Relaxed structures: Pm-3m BaZrO3(100) on P42/nmc Zn3P2(001)

4 cells of BaZrO3(100) on 1 of Zn3P2(001), with [001] along [100]; the film is strained by −4.7% and −4.7% in the plane and +2.8% along its normal. The learned potential PET-MAD placed the film on the substrate, for up to three pairs of terminations. DFT then relaxed up to 6 Å on each side of the interface, with the rest of the substrate held and the rest of the film rigid, and the same atoms of each slab alone.

The interface (20 Ba, 60 O, 32 P, 48 Zn and 20 Zr atoms), relaxed in r2SCAN+rVV10:
180
Lattice="7.9961 0 0 0 7.9961 0 0 0 60.48" pbc="T T F"
Zn 3.955 2.055 7.326
Zn 3.955 5.951 7.333
P 4.019 0.007 7.971
P 3.979 4.002 8.242
Zn 2.386 0.01 9.665
Zn 5.632 7.995 9.675
Zn 2.355 3.998 9.972
Zn 5.621 3.991 9.958
P 1.967 6.073 10.842
P 6.049 6.056 10.84
P 1.954 1.931 10.852
P 6.042 1.932 10.851
Zn 3.997 2.2 12.086
Zn -0.001 2.267 12.12
Zn 0.009 5.717 12.105
Zn 4.007 5.79 12.08
Zn 1.973 7.982 12.556
Zn 6.023 7.983 12.555
P 3.998 0 13.624
P 3.998 3.998 13.638
P 0 0 13.715
P 0 3.998 13.729
Zn 2.025 3.998 14.847
Zn 5.971 3.998 14.847
Zn 3.998 1.739 15.196
Zn 3.998 6.257 15.196
Zn 0 1.738 15.297
Zn 0 6.259 15.297
P 2.03 2.03 16.503
P 5.967 2.03 16.503
P 2.03 5.967 16.503
P 5.967 5.967 16.503
Zn 1.738 0 17.71
Zn 6.259 0 17.71
Zn 1.739 3.998 17.811
Zn 6.257 3.998 17.811
Zn 3.998 2.025 18.159
Zn 3.998 5.971 18.159
P 0 0 19.292
P 3.998 0 19.277
P 0 3.998 19.383
P 3.998 3.998 19.368
Zn 0 1.973 20.5
Zn 0 6.023 20.5
Zn 2.259 0 20.849
Zn 5.737 0 20.849
Zn 2.261 3.998 20.95
Zn 5.736 3.998 20.95
P 1.969 1.969 22.156
P 6.028 1.969 22.156
P 1.969 6.028 22.156
P 6.028 6.028 22.156
Zn 3.998 2.261 23.363
Zn 3.998 5.736 23.363
Zn 0 2.259 23.464
Zn 0 5.737 23.464
Zn 1.973 0 23.812
Zn 6.023 0 23.812
P 3.998 0 24.93
P 3.997 3.998 24.937
P 0 -0.001 25.034
P -0.001 3.998 25.015
Zn 2.022 3.994 26.1
Zn 5.972 3.994 26.099
Zn 3.996 1.713 26.549
Zn 3.996 6.278 26.546
Zn 7.995 1.791 26.603
Zn 7.995 6.202 26.602
P 2.055 2.034 27.826
P 5.937 2.036 27.824
P 2.055 5.958 27.825
P 5.937 5.957 27.823
Zn 6.453 7.994 28.749
Zn 1.535 7.994 28.753
Zn 1.605 3.997 28.932
Zn 6.389 3.997 28.932
P 7.994 3.994 30.632
P 7.989 7.992 30.553
Zn 7.985 1.975 31.588
Zn 7.985 6.013 31.588
O 7.978 1.969 33.532
Ba 2.048 3.993 33.497
Ba 5.896 3.993 33.482
O 7.978 6.017 33.533
Ba 2.082 7.991 33.48
Ba 5.918 7.991 33.5
O 3.982 2 33.594
O 3.982 5.985 33.594
O 0.449 3.993 35.629
O 1.976 1.533 35.654
Zr 3.982 1.995 35.663
Zr 7.979 1.991 35.672
O 5.987 2.454 35.653
O 3.53 3.992 35.711
O 5.987 5.531 35.654
Zr 3.982 5.99 35.663
Zr 7.979 5.994 35.672
O 1.976 6.452 35.654
O 4.429 7.99 35.701
O 7.504 7.99 35.656
O 7.979 1.997 37.827
O 7.979 5.988 37.827
O 3.981 1.992 37.856
Ba 1.984 3.992 37.887
Ba 5.966 3.992 37.881
O 3.981 5.992 37.856
Ba 1.994 7.99 37.881
Ba 5.974 7.99 37.889
O 1.981 1.993 40.014
Zr 3.98 1.993 40.014
O 5.979 1.993 40.014
Zr 7.978 1.993 40.014
O 3.98 3.992 40.014
O 7.978 3.992 40.014
O 1.981 5.991 40.014
Zr 3.98 5.991 40.014
O 5.979 5.991 40.014
Zr 7.978 5.991 40.014
O 3.98 7.99 40.014
O 7.978 7.99 40.014
O 3.98 1.993 42.17
O 7.978 1.993 42.17
Ba 1.981 3.992 42.17
Ba 5.979 3.992 42.17
O 3.98 5.991 42.17
O 7.978 5.991 42.17
Ba 1.981 7.99 42.17
Ba 5.979 7.99 42.17
O 1.981 1.993 44.327
Zr 3.98 1.993 44.327
O 5.979 1.993 44.327
Zr 7.978 1.993 44.327
O 3.98 3.992 44.327
O 7.978 3.992 44.327
O 1.981 5.991 44.327
Zr 3.98 5.991 44.327
O 5.979 5.991 44.327
Zr 7.978 5.991 44.327
O 3.98 7.99 44.327
O 7.978 7.99 44.327
O 3.98 1.993 46.484
O 7.978 1.993 46.484
Ba 1.981 3.992 46.484
Ba 5.979 3.992 46.484
O 3.98 5.991 46.484
O 7.978 5.991 46.484
Ba 1.981 7.99 46.484
Ba 5.979 7.99 46.484
Zr 3.98 1.993 48.628
Zr 7.978 1.993 48.628
O 3.972 3.989 48.553
O 7.97 3.989 48.553
Zr 3.98 5.991 48.628
Zr 7.978 5.991 48.628
O 3.972 7.987 48.553
O 7.97 7.987 48.553
O 1.979 1.978 48.706
O 5.977 1.978 48.706
O 1.979 5.976 48.706
O 5.977 5.976 48.706
O 3.98 1.991 50.794
O 7.978 1.991 50.794
Ba 1.983 3.992 50.81
Ba 5.981 3.992 50.81
O 3.98 5.989 50.794
O 7.978 5.989 50.794
Ba 1.983 7.99 50.81
Ba 5.981 7.99 50.81
O 3.982 3.99 52.652
O 7.98 3.99 52.652
O 3.982 7.988 52.652
O 7.98 7.988 52.652
Zr 3.981 1.991 52.871
Zr 7.979 1.991 52.871
Zr 3.981 5.989 52.871
Zr 7.979 5.989 52.871
O 1.983 1.988 53.206
O 5.981 1.988 53.206
O 1.983 5.986 53.206
O 5.981 5.986 53.206

The strained slab of Pm-3m BaZrO3(100) alone (20 Ba, 60 O and 20 Zr atoms), relaxed in r2SCAN+rVV10:
100
Lattice="7.9961 0 0 0 7.9961 0 0 0 33.6" pbc="T T F"
O 3.974 1.992 6.99
O 7.97 1.987 6.99
Ba 1.977 3.989 6.977
Ba 5.975 3.988 6.977
O 3.972 5.985 6.989
O 7.972 5.99 6.99
Ba 1.977 7.985 6.977
Ba 5.976 7.984 6.978
O 1.975 1.517 9.092
Zr 3.974 1.99 9.08
Zr 7.972 1.989 9.08
O 5.973 2.462 9.093
O 0.448 3.989 9.091
O 3.501 3.988 9.094
O 5.973 5.516 9.091
Zr 3.974 5.987 9.082
Zr 7.972 5.987 9.082
O 1.975 6.46 9.092
O 4.446 7.987 9.091
O 7.499 7.986 9.094
O 3.974 1.989 11.27
O 7.972 1.99 11.27
Ba 1.974 3.988 11.324
Ba 5.973 3.988 11.323
O 3.974 5.988 11.27
O 7.972 5.987 11.269
Ba 1.975 7.987 11.323
Ba 5.973 7.988 11.323
O 1.975 1.99 13.443
Zr 3.974 1.99 13.443
O 5.973 1.99 13.443
Zr 7.972 1.99 13.443
O 3.974 3.989 13.443
O 7.972 3.989 13.443
O 1.975 5.988 13.443
Zr 3.974 5.988 13.443
O 5.973 5.988 13.443
Zr 7.972 5.988 13.443
O 3.974 7.987 13.443
O 7.972 7.987 13.443
O 3.974 1.99 15.6
O 7.972 1.99 15.6
Ba 1.975 3.989 15.6
Ba 5.973 3.989 15.6
O 3.974 5.988 15.6
O 7.972 5.988 15.6
Ba 1.975 7.987 15.6
Ba 5.973 7.987 15.6
O 1.975 1.99 17.756
Zr 3.974 1.99 17.756
O 5.973 1.99 17.756
Zr 7.972 1.99 17.756
O 3.974 3.989 17.756
O 7.972 3.989 17.756
O 1.975 5.988 17.756
Zr 3.974 5.988 17.756
O 5.973 5.988 17.756
Zr 7.972 5.988 17.756
O 3.974 7.987 17.756
O 7.972 7.987 17.756
O 3.974 1.99 19.913
O 7.972 1.99 19.913
Ba 1.975 3.989 19.913
Ba 5.973 3.989 19.913
O 3.974 5.988 19.913
O 7.972 5.988 19.913
Ba 1.975 7.987 19.913
Ba 5.973 7.987 19.913
O 3.966 3.986 21.982
O 7.964 3.986 21.982
O 3.966 7.984 21.982
O 7.964 7.984 21.982
O 1.973 1.975 22.135
Zr 3.974 1.99 22.058
O 5.971 1.975 22.135
Zr 7.972 1.99 22.058
O 1.973 5.973 22.135
Zr 3.974 5.988 22.058
O 5.971 5.973 22.135
Zr 7.972 5.988 22.058
O 3.974 1.988 24.224
O 7.972 1.988 24.224
Ba 1.977 3.989 24.239
Ba 5.975 3.989 24.239
O 3.974 5.986 24.224
O 7.972 5.986 24.224
Ba 1.977 7.987 24.239
Ba 5.975 7.987 24.239
O 3.976 3.987 26.082
O 7.974 3.987 26.082
O 3.976 7.985 26.082
O 7.974 7.985 26.082
Zr 3.975 1.988 26.301
Zr 7.973 1.988 26.301
Zr 3.975 5.986 26.301
Zr 7.973 5.986 26.301
O 1.977 1.985 26.635
O 5.975 1.985 26.635
O 1.977 5.983 26.635
O 5.975 5.983 26.635

The interface (20 Ba, 60 O, 32 P, 48 Zn and 20 Zr atoms), relaxed in r2SCAN+rVV10:
180
Lattice="7.9961 0 0 0 7.9961 0 0 0 60.48" pbc="T T F"
Zn 3.955 2.055 7.595
Zn 3.955 5.951 7.602
P 4.019 0.007 8.239
P 3.979 4.002 8.511
Zn 2.386 0.01 9.934
Zn 5.632 7.995 9.944
Zn 2.355 3.998 10.24
Zn 5.621 3.991 10.227
P 1.954 1.931 11.121
P 6.042 1.932 11.119
P 1.967 6.073 11.111
P 6.049 6.056 11.109
Zn 4.007 5.79 12.349
Zn 3.997 2.2 12.355
Zn -0.001 2.267 12.389
Zn 0.009 5.717 12.374
Zn 1.973 7.982 12.825
Zn 6.023 7.983 12.824
P 3.998 0 13.893
P 3.998 3.998 13.907
P 0 0 13.984
P 0 3.998 13.998
Zn 2.025 3.998 15.116
Zn 5.971 3.998 15.116
Zn 3.998 1.739 15.465
Zn 3.998 6.257 15.465
Zn 0 1.738 15.566
Zn 0 6.259 15.566
P 2.03 2.03 16.772
P 5.967 2.03 16.772
P 2.03 5.967 16.772
P 5.967 5.967 16.772
Zn 1.738 0 17.978
Zn 6.259 0 17.978
Zn 1.739 3.998 18.079
Zn 6.257 3.998 18.079
Zn 3.998 2.025 18.428
Zn 3.998 5.971 18.428
P 3.998 0 19.546
P 0 0 19.56
P 3.998 3.998 19.637
P 0 3.998 19.651
Zn 0 1.973 20.769
Zn 0 6.023 20.769
Zn 2.259 0 21.118
Zn 5.737 0 21.118
Zn 2.261 3.998 21.219
Zn 5.736 3.998 21.219
P 1.969 1.969 22.425
P 6.028 1.969 22.425
P 1.969 6.028 22.425
P 6.028 6.028 22.425
Zn 3.998 2.261 23.632
Zn 3.998 5.736 23.632
Zn 0 2.259 23.732
Zn 0 5.737 23.732
Zn 1.973 0 24.081
Zn 6.023 0 24.081
P 3.998 0 25.199
P 4.008 3.988 25.205
P 0 0.005 25.302
P 0 3.99 25.284
Zn 2.028 3.925 26.353
Zn 5.979 3.94 26.381
Zn 3.991 6.242 26.772
Zn 4.042 1.669 26.864
Zn 0.009 1.767 26.902
Zn -0.001 6.186 26.852
P 5.929 5.951 28.05
P 2.081 2.023 28.102
P 2.061 5.952 28.058
P 5.973 2.022 28.158
Zn 1.58 7.975 29.025
Zn 6.454 7.94 29.055
Zn 1.663 3.999 29.194
Zn 6.381 4.036 29.221
P 0.026 7.869 30.825
P 0.028 4.112 30.88
Zn 0.141 1.984 31.54
Zn 0.847 6.005 31.945
O 2.582 5.992 32.932
O 3.035 1.995 33.314
O 6.963 1.991 33.395
Zr 6.986 4.013 33.493
Zr 6.977 7.967 33.484
Zr 2.964 3.998 33.564
O 4.98 4.2 33.628
O 7.289 5.992 33.565
O 4.977 7.78 33.627
Zr 2.963 7.987 33.562
O 0.99 0.078 33.923
O 0.995 3.912 33.951
Ba 5.008 1.993 35.58
O 3.076 4.066 35.631
O 3.067 7.917 35.627
O 6.915 0.031 35.688
Ba 0.967 1.989 35.673
O 6.912 3.954 35.694
Ba 0.966 5.993 35.679
Ba 5.065 5.99 35.693
O 3.359 1.992 37.74
Zr 6.982 0.002 37.836
O 6.595 1.992 37.838
Zr 3.001 3.996 37.85
Zr 6.983 3.982 37.836
O 2.626 5.991 37.83
O 7.342 5.991 37.812
O 0.997 0.349 37.857
O 0.998 3.635 37.856
O 4.986 4.368 37.903
O 4.986 7.613 37.899
Zr 3.001 7.985 37.852
Ba 0.991 1.992 40.002
Ba 4.989 1.992 40.002
O 2.99 3.991 40.002
O 6.988 3.991 40.002
Ba 0.991 5.99 40.002
Ba 4.989 5.99 40.002
O 2.99 7.989 40.002
O 6.988 7.989 40.002
O 2.99 1.992 42.158
O 6.988 1.992 42.158
O 0.991 3.991 42.158
Zr 2.99 3.991 42.158
O 4.989 3.991 42.158
Zr 6.988 3.991 42.158
O 2.99 5.99 42.158
O 6.988 5.99 42.158
O 0.991 7.989 42.158
Zr 2.99 7.989 42.158
O 4.989 7.989 42.158
Zr 6.988 7.989 42.158
Ba 0.991 1.992 44.315
Ba 4.989 1.992 44.315
O 2.99 3.991 44.315
O 6.988 3.991 44.315
Ba 0.991 5.99 44.315
Ba 4.989 5.99 44.315
O 2.99 7.989 44.315
O 6.988 7.989 44.315
O 2.99 1.992 46.472
O 6.988 1.992 46.472
O 0.991 3.991 46.472
Zr 2.99 3.991 46.472
O 4.989 3.991 46.472
Zr 6.988 3.991 46.472
O 2.99 5.99 46.472
O 6.988 5.99 46.472
O 0.991 7.989 46.472
Zr 2.99 7.989 46.472
O 4.989 7.989 46.472
Zr 6.988 7.989 46.472
Ba 0.99 1.991 48.605
Ba 4.988 1.991 48.605
O 2.991 3.991 48.617
O 6.989 3.991 48.617
Ba 0.99 5.989 48.605
Ba 4.988 5.989 48.605
O 2.991 7.989 48.617
O 6.989 7.989 48.617
O 2.974 1.989 50.789
O 6.972 1.989 50.789
O 0.986 3.978 50.797
Zr 2.988 3.989 50.809
O 4.984 3.978 50.797
Zr 6.986 3.989 50.809
O 2.974 5.987 50.789
O 6.972 5.987 50.789
O 0.986 7.976 50.797
Zr 2.988 7.987 50.809
O 4.984 7.976 50.797
Zr 6.986 7.987 50.809
Ba 0.993 1.992 52.843
Ba 4.991 1.992 52.843
Ba 0.993 5.99 52.843
Ba 4.991 5.99 52.843
O 2.986 3.988 52.911
O 6.984 3.988 52.911
O 2.986 7.986 52.911
O 6.984 7.986 52.911

The strained slab of Pm-3m BaZrO3(100) alone (20 Ba, 60 O and 20 Zr atoms), relaxed in r2SCAN+rVV10:
100
Lattice="7.9961 0 0 0 7.9961 0 0 0 33.6" pbc="T T F"
O 2.931 1.991 6.912
O 7.105 1.991 6.912
O 3.107 5.989 6.912
O 6.929 5.989 6.912
Zr 3.019 3.99 7.268
Zr 7.017 3.99 7.268
Zr 3.019 7.988 7.268
Zr 7.017 7.988 7.268
O 5.018 0.072 7.481
O 5.018 3.911 7.481
O 1.02 4.07 7.481
O 1.02 7.909 7.481
Ba 1.02 1.991 9.283
Ba 5.018 1.991 9.326
Ba 1.02 5.989 9.326
Ba 5.018 5.989 9.283
O 3.019 3.99 9.354
O 7.017 3.99 9.354
O 3.019 7.988 9.354
O 7.017 7.988 9.354
O 1.02 0.381 11.528
O 3.405 1.991 11.512
O 6.63 1.991 11.512
O 1.02 3.601 11.528
Zr 3.019 3.99 11.529
Zr 7.017 3.99 11.529
O 5.018 4.379 11.528
O 2.632 5.989 11.513
O 7.403 5.989 11.512
O 5.018 7.599 11.528
Zr 3.019 7.988 11.529
Zr 7.017 7.988 11.529
Ba 1.02 1.991 13.683
Ba 5.018 1.991 13.683
O 3.019 3.99 13.683
O 7.017 3.99 13.683
Ba 1.02 5.989 13.683
Ba 5.018 5.989 13.683
O 3.019 7.988 13.683
O 7.017 7.988 13.683
O 3.019 1.991 15.839
O 7.017 1.991 15.839
O 1.02 3.99 15.839
Zr 3.019 3.99 15.839
O 5.018 3.99 15.839
Zr 7.017 3.99 15.839
O 3.019 5.989 15.839
O 7.017 5.989 15.839
O 1.02 7.988 15.839
Zr 3.019 7.988 15.839
O 5.018 7.988 15.839
Zr 7.017 7.988 15.839
Ba 1.02 1.991 17.996
Ba 5.018 1.991 17.996
O 3.019 3.99 17.996
O 7.017 3.99 17.996
Ba 1.02 5.989 17.996
Ba 5.018 5.989 17.996
O 3.019 7.988 17.996
O 7.017 7.988 17.996
O 3.019 1.991 20.153
O 7.017 1.991 20.153
O 1.02 3.99 20.153
Zr 3.019 3.99 20.153
O 5.018 3.99 20.153
Zr 7.017 3.99 20.153
O 3.019 5.989 20.153
O 7.017 5.989 20.153
O 1.02 7.988 20.153
Zr 3.019 7.988 20.153
O 5.018 7.988 20.153
Zr 7.017 7.988 20.153
Ba 1.019 1.99 22.286
Ba 5.017 1.99 22.286
O 3.019 3.99 22.298
O 7.017 3.99 22.298
Ba 1.019 5.988 22.286
Ba 5.017 5.988 22.286
O 3.019 7.988 22.298
O 7.017 7.988 22.298
O 3.002 1.988 24.47
O 7 1.988 24.47
O 1.014 3.976 24.477
Zr 3.016 3.988 24.49
O 5.013 3.976 24.477
Zr 7.014 3.988 24.49
O 3.002 5.986 24.47
O 7 5.986 24.47
O 1.014 7.974 24.477
Zr 3.016 7.986 24.49
O 5.013 7.974 24.477
Zr 7.014 7.986 24.49
Ba 1.022 1.991 26.524
Ba 5.02 1.991 26.524
Ba 1.022 5.989 26.524
Ba 5.02 5.989 26.524
O 3.014 3.987 26.592
O 7.012 3.987 26.592
O 3.014 7.985 26.592
O 7.012 7.985 26.592

The interface (20 Ba, 60 O, 32 P, 48 Zn and 20 Zr atoms), relaxed in r2SCAN+rVV10:
180
Lattice="7.9961 0 0 0 7.9961 0 0 0 60.48" pbc="T T F"
P 7.993 0.004 7.46
P 7.992 4 7.595
Zn 7.965 1.978 8.59
Zn 7.981 6.024 8.591
Zn 1.621 0.005 9.234
Zn 6.363 0.002 9.241
Zn 1.565 3.997 9.438
Zn 6.416 4 9.443
P 2.014 1.952 10.489
P 5.978 1.953 10.494
P 2.012 6.046 10.483
P 5.979 6.045 10.493
Zn 3.992 2.251 11.719
Zn 3.991 5.737 11.71
Zn 0.001 2.228 11.789
Zn 0.004 5.765 11.788
Zn 1.975 7.991 12.156
Zn 6.022 7.989 12.157
P 0 0 13.349
P 3.998 0 13.258
P 3.998 3.998 13.272
P 0 3.998 13.363
Zn 2.025 3.998 14.481
Zn 5.971 3.998 14.481
Zn 3.998 1.739 14.83
Zn 3.998 6.257 14.83
Zn 0 1.738 14.93
Zn 0 6.259 14.93
P 2.03 2.03 16.137
P 5.967 2.03 16.137
P 2.03 5.967 16.137
P 5.967 5.967 16.137
Zn 1.738 0 17.343
Zn 6.259 0 17.343
Zn 1.739 3.998 17.444
Zn 6.257 3.998 17.444
Zn 3.998 2.025 17.793
Zn 3.998 5.971 17.793
P 0 0 18.925
P 3.998 0 18.911
P 0 3.998 19.016
P 3.998 3.998 19.002
Zn 0 1.973 20.134
Zn 0 6.023 20.134
Zn 2.259 0 20.483
Zn 5.737 0 20.483
Zn 2.261 3.998 20.584
Zn 5.736 3.998 20.584
P 1.969 1.969 21.79
P 6.028 1.969 21.79
P 1.969 6.028 21.79
P 6.028 6.028 21.79
Zn 3.998 2.261 22.996
Zn 3.998 5.736 22.996
Zn 0 2.259 23.097
Zn 0 5.737 23.097
Zn 1.973 0 23.446
Zn 6.023 0 23.446
P 3.998 0 24.564
P 7.995 0.001 24.638
P 4.002 3.998 24.589
P 7.993 3.998 24.651
Zn 2.013 3.998 25.756
Zn 5.983 3.999 25.775
Zn 3.998 1.77 26.144
Zn 3.999 6.228 26.147
Zn 7.981 1.735 26.212
Zn 7.982 6.262 26.212
P 1.964 2.028 27.433
P 1.964 5.968 27.433
P 6.016 2.031 27.451
P 6.018 5.967 27.45
Zn 2.409 7.995 28.521
Zn 5.559 7.994 28.533
Zn 2.338 3.998 28.659
Zn 5.618 4 28.675
Zn 3.949 2.015 29.394
Zn 3.945 5.969 29.414
P 3.987 7.993 30.375
P 3.978 3.987 30.466
Ba 1.961 0.09 33.37
Ba 5.955 0.09 33.372
O 3.95 2.083 33.405
O 7.95 2.09 33.387
Ba 1.948 4.088 33.38
Ba 5.95 4.088 33.383
O 3.949 6.087 33.405
O 7.951 6.084 33.387
O 0.421 0.089 35.497
O 3.481 0.089 35.504
O 5.952 1.621 35.499
Zr 3.951 2.087 35.487
Zr 7.95 2.087 35.481
O 1.952 2.556 35.502
O 4.419 4.087 35.504
O 7.487 4.087 35.504
O 1.952 5.619 35.503
Zr 3.951 6.087 35.487
Zr 7.95 6.088 35.481
O 5.952 6.553 35.499
Ba 1.95 0.089 37.722
Ba 5.951 0.089 37.722
O 3.952 2.087 37.68
O 7.949 2.086 37.676
Ba 1.95 4.087 37.721
Ba 5.952 4.087 37.722
O 3.952 6.086 37.68
O 7.949 6.088 37.676
O 3.951 0.089 39.847
O 7.949 0.089 39.847
O 1.952 2.088 39.847
Zr 3.951 2.088 39.847
O 5.95 2.088 39.847
Zr 7.949 2.088 39.847
O 3.951 4.087 39.847
O 7.949 4.087 39.847
O 1.952 6.086 39.847
Zr 3.951 6.086 39.847
O 5.95 6.086 39.847
Zr 7.949 6.086 39.847
Ba 1.952 0.089 42.003
Ba 5.95 0.089 42.003
O 3.951 2.088 42.003
O 7.949 2.088 42.003
Ba 1.952 4.087 42.003
Ba 5.95 4.087 42.003
O 3.951 6.086 42.003
O 7.949 6.086 42.003
O 3.951 0.089 44.16
O 7.949 0.089 44.16
O 1.952 2.088 44.16
Zr 3.951 2.088 44.16
O 5.95 2.088 44.16
Zr 7.949 2.088 44.16
O 3.951 4.087 44.16
O 7.949 4.087 44.16
O 1.952 6.086 44.16
Zr 3.951 6.086 44.16
O 5.95 6.086 44.16
Zr 7.949 6.086 44.16
Ba 1.952 0.089 46.317
Ba 5.95 0.089 46.317
O 3.951 2.088 46.317
O 7.949 2.088 46.317
Ba 1.952 4.087 46.317
Ba 5.95 4.087 46.317
O 3.951 6.086 46.317
O 7.949 6.086 46.317
O 3.943 0.086 48.386
O 7.941 0.086 48.386
O 3.943 4.083 48.386
O 7.941 4.083 48.386
O 1.95 2.072 48.538
Zr 3.951 2.088 48.461
O 5.948 2.072 48.538
Zr 7.949 2.088 48.461
O 1.95 6.071 48.538
Zr 3.951 6.086 48.461
O 5.948 6.071 48.538
Zr 7.949 6.086 48.461
Ba 1.954 0.089 50.643
Ba 5.952 0.089 50.643
O 3.951 2.086 50.627
O 7.949 2.086 50.627
Ba 1.954 4.087 50.643
Ba 5.952 4.087 50.643
O 3.951 6.084 50.627
O 7.949 6.084 50.627
O 3.953 0.086 52.485
O 7.951 0.086 52.485
O 3.953 4.085 52.485
O 7.951 4.085 52.485
Zr 3.952 2.086 52.704
Zr 7.95 2.086 52.704
Zr 3.952 6.084 52.704
Zr 7.95 6.084 52.704
O 1.954 2.082 53.039
O 5.952 2.082 53.039
O 1.954 6.08 53.039
O 5.952 6.08 53.039
